Relaxed structures from a DFT study of a free-standing (010) film of 6 cation layers cut from antipolar orthorhombic (Pbca) Hf0.5Zr0.5O2; indexed on a 10.0 × 5.2 × 5.1 Å cell, Hf and Zr in alternate planes, at +1.5% biaxial strain, bare

They can include metastable forms, forms that only their symmetry keeps from distorting, and reference structures, such as a clean host or a free molecule. Many lattices were held, and may come from another functional. Learned potentials proposed many of the starting structures, and made any amorphous part.

A bulk crystal (Hf0.5Zr0.5O2), relaxed in r2SCAN+rVV10 with the lattice of the film's plane held:
{"group": "Pca2_1", "cell": {"a": 10.173, "b": 5.139, "c": 5.185}, "sites": [["Hf", "4a", 0.1154, 0.4969, 0.9644], ["O", "4a", 0.0212, 0.7501, 0.2379], ["O", "4a", 0.0216, 0.2539, 0.2588], ["O", "4a", 0.21, 0.13, 0.8756], ["O", "4a", 0.213, 0.6275, 0.6312], ["Zr", "4a", 0.1164, 0.9971, 0.5321]]}

A film (12 Hf, 48 O and 12 Zr atoms), relaxed in r2SCAN+rVV10:
72
Lattice="5.1393 0 0 0 10.173 0 0 0 29" pbc="T T F"
O 2.449 4.931 6.989
O 0.124 10.018 6.989
O 2.405 2.155 7.06
O 0.169 7.241 7.061
Hf 1.211 1.024 8.102
Zr 3.288 3.537 8.122
Hf 1.362 6.111 8.103
Zr 4.425 8.623 8.123
O 4.762 2.161 8.712
O 2.951 7.248 8.713
O 5.071 4.893 9.156
O 2.642 9.98 9.155
O 2.474 4.899 9.557
O 0.1 9.986 9.557
O 2.192 2.388 9.718
O 0.382 7.475 9.718
Zr 3.867 1.148 10.385
Zr 3.847 6.235 10.386
Hf 1.201 3.908 10.828
Hf 1.374 8.994 10.827
O 4.53 2.924 11.288
O 3.185 8.011 11.288
O 0.034 0.208 11.937
O 2.584 0.235 11.933
O 2.542 5.295 11.937
O 5.131 5.322 11.933
O 1.931 2.883 12.482
O 0.644 7.969 12.482
Zr 3.826 3.895 13.027
Zr 3.889 8.981 13.027
Hf 1.263 1.165 13.395
Hf 1.313 6.251 13.395
O 4.52 2.138 13.877
O 3.195 7.225 13.877
O 0.023 4.846 14.427
O 2.553 9.933 14.427
O 2.573 4.857 14.612
O 0.002 9.943 14.612
O 1.938 2.169 15.108
O 0.638 7.256 15.109
Zr 3.833 1.173 15.631
Zr 3.882 6.259 15.631
Hf 1.254 3.914 15.992
Hf 1.322 9 15.992
O 4.518 2.911 16.505
O 3.197 7.998 16.505
O 0.038 0.246 17.117
O 2.586 0.205 17.091
O 2.538 5.333 17.117
O 5.129 5.291 17.092
O 1.957 2.895 17.687
O 0.618 7.982 17.687
Zr 3.757 3.879 18.191
Zr 3.958 8.966 18.191
Hf 1.329 1.14 18.645
Hf 1.247 6.226 18.645
O 4.842 2.393 19.282
O 2.874 7.48 19.283
O 4.989 4.916 19.467
O 2.726 10.003 19.466
O 2.411 4.903 19.903
O 0.165 9.989 19.904
O 2.236 2.2 20.265
O 0.34 7.286 20.265
Hf 0.752 3.566 20.812
Hf 1.824 8.652 20.811
Zr 3.806 1.034 20.984
Zr 3.909 6.12 20.984
O 5.031 2.195 21.94
O 2.684 7.281 21.94
O 5.066 4.938 22.011
O 2.649 10.024 22.011

A film (12 Hf, 48 O and 12 Zr atoms), relaxed in r2SCAN+rVV10:
72
Lattice="5.1393 0 0 0 10.173 0 0 0 29" pbc="T T F"
O 2.459 4.923 6.978
O 0.139 10.009 6.978
O 2.419 2.146 7.051
O 0.18 7.232 7.052
Hf 1.225 1.016 8.093
Zr 3.301 3.529 8.111
Hf 1.375 6.102 8.094
Zr 4.438 8.615 8.112
O 4.777 2.154 8.701
O 2.962 7.241 8.703
O 5.087 4.888 9.154
O 2.653 9.975 9.153
O 2.489 4.89 9.543
O 0.11 9.976 9.543
O 2.205 2.383 9.71
O 0.395 7.47 9.71
Zr 3.887 1.146 10.377
Zr 3.853 6.232 10.377
Hf 1.215 3.903 10.817
Hf 1.388 8.99 10.816
O 4.544 2.921 11.278
O 3.198 8.007 11.278
O 0.061 0.214 11.916
O 2.61 0.224 11.938
O 2.544 5.3 11.917
O 5.134 5.311 11.939
O 1.956 2.878 12.47
O 0.648 7.965 12.469
Zr 3.836 3.896 13.023
Zr 3.908 8.983 13.022
Hf 1.298 1.157 13.387
Hf 1.307 6.245 13.387
O 4.566 2.145 13.871
O 3.18 7.231 13.871
O 2.573 4.846 14.548
O 0.022 4.864 14.453
O 0.031 9.932 14.548
O 2.583 9.95 14.452
O 1.983 2.172 15.112
O 0.624 7.258 15.112
Zr 3.906 1.183 15.618
Zr 3.839 6.27 15.618
Hf 1.285 3.903 15.971
Hf 1.321 8.989 15.971
O 4.565 2.936 16.473
O 3.181 8.023 16.473
O 0.117 0.259 17.003
O 2.489 5.346 17.003
O 2.66 0.191 17.192
O 5.085 5.278 17.193
O 2.049 2.903 17.685
O 0.558 7.989 17.685
Zr 3.845 3.891 18.243
Zr 3.902 8.978 18.243
Hf 1.447 1.163 18.585
Hf 1.161 6.249 18.586
O 4.856 2.276 19.134
O 2.891 7.364 19.135
O 2.47 4.912 19.528
O 0.139 9.998 19.527
O 5.048 4.91 19.773
O 2.7 9.997 19.773
O 2.303 2.189 20.357
O 0.306 7.275 20.358
Zr 4.241 1.221 20.878
Zr 3.507 6.308 20.878
Hf 1.297 3.817 20.96
Hf 1.313 8.903 20.959
O 4.936 2.804 21.796
O 2.813 7.891 21.797
O 2.418 5.013 22.022
O 0.193 10.1 22.022

A film (12 Hf, 48 O and 12 Zr atoms), relaxed in r2SCAN+rVV10:
72
Lattice="5.1393 0 0 0 10.173 0 0 0 29.2" pbc="T T F"
O 0.784 1.893 6.982
O 0.878 4.817 7.111
O 3.07 9.836 7.118
O 0.441 7.731 7.319
Zr 5.08 3.328 7.967
Hf 1.971 0.884 8.173
Zr 4.21 8.715 8.257
Hf 1.208 6.259 8.425
O 3.46 2.177 8.689
O 3.011 7.183 8.825
O 0.399 10.062 9.281
O 5.011 4.931 9.495
O 0.88 2.407 9.643
O 2.362 4.944 9.724
O 2.921 9.971 9.768
O 0.349 7.472 10.013
Zr 4.257 1.258 10.464
Zr 3.737 6.169 10.63
Hf 1.128 4.011 11.044
Hf 1.432 9.004 10.973
O 4.325 3.011 11.473
O 3.114 7.941 11.52
O 0.143 0.208 11.948
O 2.667 0.219 12.248
O 2.501 5.3 12.186
O 5.078 5.334 12.176
O 1.845 2.855 12.601
O 0.635 8.016 12.703
Zr 3.891 8.971 13.216
Zr 3.763 3.872 13.276
Hf 1.324 1.135 13.588
Hf 1.275 6.294 13.608
O 4.525 2.117 14.039
O 3.164 7.256 14.102
O 5.13 4.854 14.644
O 2.585 9.92 14.698
O 2.539 4.881 14.821
O 0.035 9.954 14.76
O 1.979 2.202 15.256
O 0.61 7.268 15.332
Zr 3.855 1.159 15.814
Zr 3.864 6.263 15.843
Hf 1.239 3.92 16.194
Hf 1.335 9.003 16.197
O 4.519 2.911 16.696
O 3.188 7.995 16.733
O 0.052 0.236 17.291
O 2.603 0.223 17.308
O 2.529 5.331 17.325
O 5.12 5.294 17.3
O 1.953 2.892 17.874
O 0.623 7.986 17.909
Zr 3.754 3.874 18.39
Zr 3.962 8.97 18.403
Hf 1.336 1.137 18.844
Hf 1.244 6.23 18.853
O 4.844 2.392 19.476
O 2.879 7.476 19.498
O 4.983 4.915 19.669
O 2.719 9.994 19.678
O 2.406 4.899 20.111
O 0.158 9.989 20.095
O 2.241 2.199 20.455
O 0.343 7.281 20.485
Hf 0.753 3.565 21.008
Hf 1.826 8.645 21.025
Zr 3.806 1.031 21.185
Zr 3.907 6.115 21.193
O 5.04 2.185 22.135
O 5.064 4.927 22.214
O 2.691 7.281 22.156
O 2.649 10.026 22.218

A film (12 Hf, 48 O and 12 Zr atoms), relaxed in r2SCAN+rVV10:
72
Lattice="5.1393 0 0 0 10.173 0 0 0 29.3" pbc="T T F"
O 2.439 4.929 7.013
O 0.116 10.004 7.019
O 2.389 2.148 7.075
O 0.154 7.23 7.1
Hf 1.205 1.015 8.127
Zr 3.277 3.524 8.137
Hf 1.357 6.105 8.136
Zr 4.417 8.62 8.162
O 4.753 2.154 8.724
O 2.941 7.242 8.756
O 5.074 4.892 9.199
O 2.64 9.97 9.18
O 2.478 4.882 9.576
O 0.099 9.984 9.589
O 2.181 2.38 9.735
O 0.375 7.472 9.758
Zr 3.865 1.151 10.411
Zr 3.834 6.227 10.417
Hf 1.193 3.907 10.848
Hf 1.374 8.987 10.859
O 4.521 2.923 11.301
O 3.186 8.006 11.33
O 2.519 5.312 11.946
O 0.039 0.208 11.963
O 2.59 0.231 11.958
O 5.111 5.305 11.993
O 1.938 2.874 12.487
O 0.64 7.968 12.522
Zr 3.805 3.894 13.055
Zr 3.9 8.984 13.057
Hf 1.277 1.158 13.416
Hf 1.287 6.238 13.44
O 4.544 2.151 13.89
O 3.164 7.24 13.943
O 5.125 4.859 14.518
O 2.58 9.944 14.452
O 2.532 4.832 14.556
O 0.028 9.95 14.631
O 1.963 2.193 15.117
O 0.644 7.233 15.179
Zr 3.862 1.22 15.65
Zr 3.813 6.224 15.658
Hf 1.252 3.896 16.031
Hf 1.369 8.973 15.991
O 4.532 2.945 16.53
O 3.274 7.979 16.599
O 2.49 5.289 17.001
O 2.606 0.221 17.079
O 0.068 0.252 17.108
O 5.031 5.288 17.329
O 2.027 2.832 17.695
O 0.82 8.063 17.77
Zr 3.988 9.1 18.207
Zr 3.69 3.909 18.285
Hf 1.401 1.085 18.634
Hf 0.836 6.346 18.823
O 4.859 2.391 19.242
O 2.17 4.904 19.488
O 2.781 10.038 19.536
O 4.262 7.486 19.622
O 0.157 10.005 19.78
O 4.724 4.98 19.992
O 2.155 2.138 20.368
O 1.652 7.279 20.59
Zr 3.947 1.167 20.884
Hf 0.915 3.624 20.915
Zr 3.134 5.95 21.16
Hf 0.045 8.397 21.24
O 4.716 2.668 21.933
O 2.012 4.7 22.139
O 4.279 9.885 22.16
O 4.344 6.989 22.287
